Relaxed structures: CaW2B6

In CaW2B6, one B atom in 18 (8-fold site) was replaced by C, Al or Cl. All runs used one cell of 27 atoms, in which the atoms and the lattice relaxed.

CaW2B6 (Immm), relaxed in BEEF-vdW (VASP):
{"group": "Immm", "cell": {"a": 3.089, "b": 7.165, "c": 8.529}, "sites": [["B", "4h", 0, 0.1748, 0.5], ["B", "8l", 0, 0.2403, 0.306], ["Ca", "2a", 0, 0, 0], ["W", "4j", 0, 0.5, 0.1538]]}

CaW2B6 (Immm), relaxed in r2SCAN+SOC (our DFT code):
{"group": "Immm", "cell": {"a": 3.091, "b": 7.104, "c": 8.512}, "sites": [["B", "4h", 0, 0.1729, 0.5], ["B", "8l", 0, 0.24, 0.3059], ["Ca", "2a", 0, 0, 0], ["W", "4j", 0, 0.5, 0.1534]]}

CaW2B6 (Immm), relaxed in HISS (our DFT code):
{"group": "Immm", "cell": {"a": 3.066, "b": 7.08, "c": 8.476}, "sites": [["B", "4h", 0, 0.1757, 0.5], ["B", "8l", 0, 0.2395, 0.3057], ["Ca", "2a", 0, 0, 0], ["W", "4j", 0, 0.5, 0.1519]]}

CaW2B6 (Immm), relaxed in HSE06 (our DFT code):
{"group": "Immm", "cell": {"a": 3.075, "b": 7.104, "c": 8.502}, "sites": [["B", "4h", 0, 0.1752, 0.5], ["B", "8l", 0, 0.2397, 0.3057], ["Ca", "2a", 0, 0, 0], ["W", "4j", 0, 0.5, 0.1524]]}

C substituting for B (8-fold site) in CaW2B6 (Immm), 1 in 18, relaxed in r2SCAN (our DFT code):
{"group": "Imm2", "cell": {"a": 8.454, "b": 9.251, "c": 7.121}, "sites": [["B", "2b", 0, 0.5, 0.6831], ["B", "4c", 0.1841, 0.5, 0.2578], ["B", "4c", 0.1938, 0.5, 0.7423], ["B", "4d", 0, 0.1634, 0.677], ["B", "4d", 0, 0.1655, 0.327], ["B", "8e", 0.194, 0.1675, 0.2606], ["B", "8e", 0.1963, 0.1662, 0.7389], ["C", "2b", 0, 0.5, 0.3069], ["Ca", "2a", 0, 0, 0.0045], ["Ca", "4d", 0, 0.3318, 0.9966], ["W", "4c", 0.1535, 0, 0.5008], ["W", "8e", 0.151, 0.3355, 0.5011]]}

C substituting for B (8-fold site) in CaW2B6 (Immm), 1 in 18, relaxed in PBEsol (our DFT code):
{"group": "Imm2", "cell": {"a": 8.436, "b": 9.193, "c": 7.097}, "sites": [["B", "2b", 0, 0.5, 0.6818], ["B", "4c", 0.1843, 0.5, 0.2575], ["B", "4c", 0.1942, 0.5, 0.7421], ["B", "4d", 0, 0.1635, 0.675], ["B", "4d", 0, 0.1656, 0.3288], ["B", "8e", 0.1942, 0.1674, 0.2605], ["B", "8e", 0.1966, 0.1661, 0.7388], ["C", "2b", 0, 0.5, 0.3112], ["Ca", "2a", 0, 0, 0.0046], ["Ca", "4d", 0, 0.3318, 0.9966], ["W", "4c", 0.1544, 0, 0.5007], ["W", "8e", 0.1516, 0.3357, 0.5009]]}

C substituting for B (8-fold site) in CaW2B6 (Immm), 1 in 18, relaxed in BEEF-vdW (VASP):
{"group": "Imm2", "cell": {"a": 8.471, "b": 9.25, "c": 7.177}, "sites": [["B", "2b", 0, 0.5, 0.6831], ["B", "4c", 0.184, 0.5, 0.2577], ["B", "4c", 0.1938, 0.5, 0.7427], ["B", "4d", 0, 0.163, 0.6784], ["B", "4d", 0, 0.1657, 0.326], ["B", "8e", 0.1939, 0.1675, 0.2603], ["B", "8e", 0.1963, 0.166, 0.7395], ["C", "2b", 0, 0.5, 0.3069], ["Ca", "2a", 0, 0, 0.0058], ["Ca", "4d", 0, 0.3315, 0.9944], ["W", "4c", 0.1542, 0, 0.5009], ["W", "8e", 0.1518, 0.3354, 0.5013]]}

C substituting for B (8-fold site) in CaW2B6 (Immm), 1 in 18, relaxed in r2SCAN+SOC (our DFT code):
{"group": "Imm2", "cell": {"a": 8.456, "b": 9.247, "c": 7.118}, "sites": [["B", "2b", 0, 0.5, 0.6832], ["B", "4c", 0.1841, 0.5, 0.2577], ["B", "4c", 0.1937, 0.5, 0.7425], ["B", "4d", 0, 0.1633, 0.6773], ["B", "4d", 0, 0.1656, 0.3269], ["B", "8e", 0.1939, 0.1675, 0.2605], ["B", "8e", 0.1962, 0.1662, 0.7391], ["C", "2b", 0, 0.5, 0.3065], ["Ca", "2a", 0, 0, 0.0048], ["Ca", "4d", 0, 0.3317, 0.9964], ["W", "4c", 0.1534, 0, 0.5008], ["W", "8e", 0.151, 0.3355, 0.501]]}

C substituting for B (8-fold site) in CaW2B6 (Immm), 1 in 18, relaxed in HISS (our DFT code):
{"group": "Imm2", "cell": {"a": 8.417, "b": 9.177, "c": 7.09}, "sites": [["B", "2b", 0, 0.5, 0.6852], ["B", "4c", 0.1842, 0.5, 0.2586], ["B", "4c", 0.1937, 0.5, 0.742], ["B", "4d", 0, 0.1633, 0.679], ["B", "4d", 0, 0.1654, 0.3246], ["B", "8e", 0.1941, 0.1675, 0.2608], ["B", "8e", 0.1964, 0.166, 0.7383], ["C", "2b", 0, 0.5, 0.3089], ["Ca", "2a", 0, 0, 0.0042], ["Ca", "4d", 0, 0.3318, 0.9968], ["W", "4c", 0.1522, 0, 0.5006], ["W", "8e", 0.1497, 0.3357, 0.5006]]}

C substituting for B (8-fold site) in CaW2B6 (Immm), 1 in 18, relaxed in HSE06 (our DFT code):
{"group": "Imm2", "cell": {"a": 8.443, "b": 9.208, "c": 7.113}, "sites": [["B", "2b", 0, 0.5, 0.6842], ["B", "4c", 0.1842, 0.5, 0.2583], ["B", "4c", 0.1938, 0.5, 0.742], ["B", "4d", 0, 0.1632, 0.6785], ["B", "4d", 0, 0.1654, 0.3253], ["B", "8e", 0.1941, 0.1674, 0.2607], ["B", "8e", 0.1964, 0.166, 0.7386], ["C", "2b", 0, 0.5, 0.3087], ["Ca", "2a", 0, 0, 0.0044], ["Ca", "4d", 0, 0.3318, 0.9966], ["W", "4c", 0.1527, 0, 0.5007], ["W", "8e", 0.1502, 0.3356, 0.5007]]}

Al substituting for B (8-fold site) in CaW2B6 (Immm), 1 in 18, relaxed in r2SCAN (our DFT code):
{"group": "Imm2", "cell": {"a": 8.635, "b": 9.382, "c": 7.175}, "sites": [["Al", "2b", 0, 0.5, 0.3026], ["B", "2b", 0, 0.5, 0.6496], ["B", "4c", 0.1956, 0.5, 0.7401], ["B", "4c", 0.2356, 0.5, 0.2831], ["B", "4d", 0, 0.1701, 0.6495], ["B", "4d", 0, 0.1723, 0.3487], ["B", "8e", 0.1883, 0.1684, 0.7412], ["B", "8e", 0.1942, 0.1673, 0.2661], ["Ca", "2a", 0, 0, 0.0287], ["Ca", "4d", 0, 0.3286, 0.9597], ["W", "4c", 0.1585, 0, 0.5024], ["W", "8e", 0.165, 0.3308, 0.5057]]}

Al substituting for B (8-fold site) in CaW2B6 (Immm), 1 in 18, relaxed in PBEsol (our DFT code):
{"group": "Imm2", "cell": {"a": 8.553, "b": 9.33, "c": 7.2}, "sites": [["Al", "2b", 0, 0.5, 0.2887], ["B", "2b", 0, 0.5, 0.6469], ["B", "4c", 0.1951, 0.5, 0.7404], ["B", "4c", 0.2414, 0.5, 0.291], ["B", "4d", 0, 0.169, 0.6414], ["B", "4d", 0, 0.1717, 0.357], ["B", "8e", 0.1898, 0.1688, 0.739], ["B", "8e", 0.195, 0.1676, 0.2681], ["Ca", "2a", 0, 0, 0.0463], ["Ca", "4d", 0, 0.3273, 0.9498], ["W", "4c", 0.1627, 0, 0.5037], ["W", "8e", 0.1668, 0.3323, 0.5057]]}

Al substituting for B (8-fold site) in CaW2B6 (Immm), 1 in 18, relaxed in BEEF-vdW (VASP):
{"group": "Imm2", "cell": {"a": 8.634, "b": 9.356, "c": 7.253}, "sites": [["Al", "2b", 0, 0.5, 0.2929], ["B", "2b", 0, 0.5, 0.6543], ["B", "4c", 0.1953, 0.5, 0.741], ["B", "4c", 0.2373, 0.5, 0.286], ["B", "4d", 0, 0.1695, 0.6575], ["B", "4d", 0, 0.1735, 0.34], ["B", "8e", 0.1881, 0.1687, 0.7421], ["B", "8e", 0.1938, 0.1675, 0.2652], ["Ca", "2a", 0, 0, 0.0306], ["Ca", "4d", 0, 0.3285, 0.9568], ["W", "4c", 0.1578, 0, 0.5031], ["W", "8e", 0.1632, 0.3308, 0.506]]}

Al substituting for B (8-fold site) in CaW2B6 (Immm), 1 in 18, relaxed in r2SCAN+SOC (our DFT code):
{"group": "Imm2", "cell": {"a": 8.637, "b": 9.373, "c": 7.174}, "sites": [["Al", "2b", 0, 0.5, 0.3026], ["B", "2b", 0, 0.5, 0.6507], ["B", "4c", 0.1956, 0.5, 0.7402], ["B", "4c", 0.235, 0.5, 0.2823], ["B", "4d", 0, 0.1702, 0.6514], ["B", "4d", 0, 0.1725, 0.3465], ["B", "8e", 0.1882, 0.1685, 0.7416], ["B", "8e", 0.1941, 0.1673, 0.2658], ["Ca", "2a", 0, 0, 0.0272], ["Ca", "4d", 0, 0.3286, 0.9605], ["W", "4c", 0.1578, 0, 0.5023], ["W", "8e", 0.1643, 0.3307, 0.5058]]}

Al substituting for B (8-fold site) in CaW2B6 (Immm), 1 in 18, relaxed in HISS (our DFT code):
{"group": "Imm2", "cell": {"a": 8.568, "b": 9.32, "c": 7.156}, "sites": [["Al", "2b", 0, 0.5, 0.2977], ["B", "2b", 0, 0.5, 0.6483], ["B", "4c", 0.1954, 0.5, 0.7395], ["B", "4c", 0.2373, 0.5, 0.2857], ["B", "4d", 0, 0.1699, 0.6444], ["B", "4d", 0, 0.1719, 0.3538], ["B", "8e", 0.1892, 0.1687, 0.7399], ["B", "8e", 0.1946, 0.1675, 0.2674], ["Ca", "2a", 0, 0, 0.0356], ["Ca", "4d", 0, 0.3281, 0.9561], ["W", "4c", 0.1611, 0, 0.5033], ["W", "8e", 0.1662, 0.3315, 0.5058]]}

Al substituting for B (8-fold site) in CaW2B6 (Immm), 1 in 18, relaxed in HSE06 (our DFT code):
{"group": "Imm2", "cell": {"a": 8.594, "b": 9.347, "c": 7.181}, "sites": [["Al", "2b", 0, 0.5, 0.2968], ["B", "2b", 0, 0.5, 0.6485], ["B", "4c", 0.1953, 0.5, 0.7399], ["B", "4c", 0.2378, 0.5, 0.2862], ["B", "4d", 0, 0.1698, 0.6456], ["B", "4d", 0, 0.1721, 0.3527], ["B", "8e", 0.189, 0.1687, 0.7401], ["B", "8e", 0.1944, 0.1675, 0.2672], ["Ca", "2a", 0, 0, 0.0356], ["Ca", "4d", 0, 0.3281, 0.9559], ["W", "4c", 0.1609, 0, 0.5032], ["W", "8e", 0.1661, 0.3315, 0.5057]]}

Cl substituting for B (8-fold site) in CaW2B6 (Immm), 1 in 18, relaxed in r2SCAN (our DFT code):
{"group": "Imm2", "cell": {"a": 8.542, "b": 9.311, "c": 7.352}, "sites": [["B", "2b", 0, 0.5, 0.6514], ["B", "4c", 0.1966, 0.5, 0.7464], ["B", "4c", 0.2449, 0.5, 0.3019], ["B", "4d", 0, 0.1681, 0.6427], ["B", "4d", 0, 0.1765, 0.368], ["B", "8e", 0.1915, 0.1661, 0.7398], ["B", "8e", 0.1951, 0.1712, 0.274], ["Ca", "2a", 0, 0, 0.0683], ["Ca", "4d", 0, 0.3208, 0.9329], ["Cl", "2b", 0, 0.5, 0.1825], ["W", "4c", 0.16, 0, 0.5075], ["W", "8e", 0.1679, 0.3365, 0.5109]]}

Cl substituting for B (8-fold site) in CaW2B6 (Immm), 1 in 18, relaxed in PBEsol (our DFT code):
{"group": "Imm2", "cell": {"a": 8.476, "b": 9.267, "c": 7.338}, "sites": [["B", "2b", 0, 0.5, 0.6507], ["B", "4c", 0.1968, 0.5, 0.7459], ["B", "4c", 0.2383, 0.5, 0.2987], ["B", "4d", 0, 0.1673, 0.6435], ["B", "4d", 0, 0.1755, 0.3692], ["B", "8e", 0.1922, 0.1664, 0.7406], ["B", "8e", 0.1952, 0.1707, 0.2745], ["Ca", "2a", 0, 0, 0.0666], ["Ca", "4d", 0, 0.322, 0.931], ["Cl", "2b", 0, 0.5, 0.1847], ["W", "4c", 0.1617, 0, 0.5077], ["W", "8e", 0.1681, 0.336, 0.5113]]}

Cl substituting for B (8-fold site) in CaW2B6 (Immm), 1 in 18, relaxed in BEEF-vdW (VASP):
{"group": "Imm2", "cell": {"a": 8.542, "b": 9.325, "c": 7.409}, "sites": [["B", "2b", 0, 0.5, 0.6528], ["B", "4c", 0.1964, 0.5, 0.7469], ["B", "4c", 0.2461, 0.5, 0.3023], ["B", "4d", 0, 0.168, 0.6447], ["B", "4d", 0, 0.1769, 0.3654], ["B", "8e", 0.191, 0.1664, 0.7402], ["B", "8e", 0.1947, 0.1712, 0.2737], ["Ca", "2a", 0, 0, 0.0701], ["Ca", "4d", 0, 0.3212, 0.9312], ["Cl", "2b", 0, 0.5, 0.1822], ["W", "4c", 0.1603, 0, 0.5077], ["W", "8e", 0.1683, 0.3367, 0.5108]]}

Cl substituting for B (8-fold site) in CaW2B6 (Immm), 1 in 18, relaxed in r2SCAN+SOC (our DFT code):
{"group": "Imm2", "cell": {"a": 8.541, "b": 9.309, "c": 7.349}, "sites": [["B", "2b", 0, 0.5, 0.6518], ["B", "4c", 0.1965, 0.5, 0.7467], ["B", "4c", 0.243, 0.5, 0.3004], ["B", "4d", 0, 0.1678, 0.6443], ["B", "4d", 0, 0.1768, 0.3668], ["B", "8e", 0.1914, 0.1661, 0.7403], ["B", "8e", 0.195, 0.1712, 0.2738], ["Ca", "2a", 0, 0, 0.0668], ["Ca", "4d", 0, 0.3211, 0.9332], ["Cl", "2b", 0, 0.5, 0.1837], ["W", "4c", 0.159, 0, 0.5071], ["W", "8e", 0.1675, 0.3364, 0.511]]}

Cl substituting for B (8-fold site) in CaW2B6 (Immm), 1 in 18, relaxed in HISS (our DFT code):
{"group": "Imm2", "cell": {"a": 8.497, "b": 9.25, "c": 7.313}, "sites": [["B", "2b", 0, 0.5, 0.6527], ["B", "4c", 0.1965, 0.5, 0.746], ["B", "4c", 0.2412, 0.5, 0.2998], ["B", "4d", 0, 0.1673, 0.6437], ["B", "4d", 0, 0.1765, 0.3683], ["B", "8e", 0.1924, 0.1661, 0.74], ["B", "8e", 0.1953, 0.1711, 0.2744], ["Ca", "2a", 0, 0, 0.066], ["Ca", "4d", 0, 0.3206, 0.9327], ["Cl", "2b", 0, 0.5, 0.1823], ["W", "4c", 0.1599, 0, 0.5075], ["W", "8e", 0.1675, 0.3361, 0.5114]]}

Cl substituting for B (8-fold site) in CaW2B6 (Immm), 1 in 18, relaxed in HSE06 (our DFT code):
{"group": "Imm2", "cell": {"a": 8.516, "b": 9.28, "c": 7.336}, "sites": [["B", "2b", 0, 0.5, 0.6519], ["B", "4c", 0.1965, 0.5, 0.7461], ["B", "4c", 0.2401, 0.5, 0.2992], ["B", "4d", 0, 0.1673, 0.6445], ["B", "4d", 0, 0.1765, 0.3678], ["B", "8e", 0.1921, 0.1661, 0.7403], ["B", "8e", 0.1951, 0.1711, 0.2742], ["Ca", "2a", 0, 0, 0.0649], ["Ca", "4d", 0, 0.3213, 0.9329], ["Cl", "2b", 0, 0.5, 0.1843], ["W", "4c", 0.16, 0, 0.5074], ["W", "8e", 0.1676, 0.3361, 0.5113]]}
